Relaxed structures: YCuOS

Biaxial strain was applied to YCuOS in the (001) plane. Positive strain is tensile. Indices refer to the conventional cell of the ordered crystal (Pmm2). The atoms and the rest of the lattice relaxed, so that the only stress is the imposed one.

YCuOS (Pmm2), +0.8% biaxial strain in the (001) plane, relaxed in PBEsol (Quantum ESPRESSO) (doubtful):
{"group": "Pmm2", "cell": {"a": 3.849, "b": 4.267, "c": 4.069}, "sites": [["Cu", "1a", 0, 0, 0.5901], ["O", "1c", 0.5, 0, 0.3905], ["S", "1b", 0, 0.5, 0.824], ["Y", "1d", 0.5, 0.5, 0.3028]]}

YCuOS (Pmm2), +1.6% biaxial strain in the (001) plane, relaxed in PBEsol (Quantum ESPRESSO) (doubtful):
{"group": "Pmm2", "cell": {"a": 3.88, "b": 4.301, "c": 4.028}, "sites": [["Cu", "1a", 0, 0, 0.5871], ["O", "1c", 0.5, 0, 0.3893], ["S", "1b", 0, 0.5, 0.8238], ["Y", "1d", 0.5, 0.5, 0.3072]]}

YCuOS (Pmm2), +2.4% biaxial strain in the (001) plane, relaxed in PBEsol (Quantum ESPRESSO) (doubtful):
{"group": "Pmm2", "cell": {"a": 3.91, "b": 4.335, "c": 3.995}, "sites": [["Cu", "1a", 0, 0, 0.5841], ["O", "1c", 0.5, 0, 0.3883], ["S", "1b", 0, 0.5, 0.8237], ["Y", "1d", 0.5, 0.5, 0.3112]]}

YCuOS (Pmm2), +2.4% biaxial strain in the (001) plane, other dimensions held, relaxed in PBEsol (Quantum ESPRESSO) (doubtful):
{"group": "Pmm2", "cell": {"a": 3.91, "b": 4.335, "c": 4.1}, "sites": [["Cu", "1a", 0, 0, 0.5856], ["O", "1c", 0.5, 0, 0.3889], ["S", "1b", 0, 0.5, 0.8235], ["Y", "1d", 0.5, 0.5, 0.3093]]}
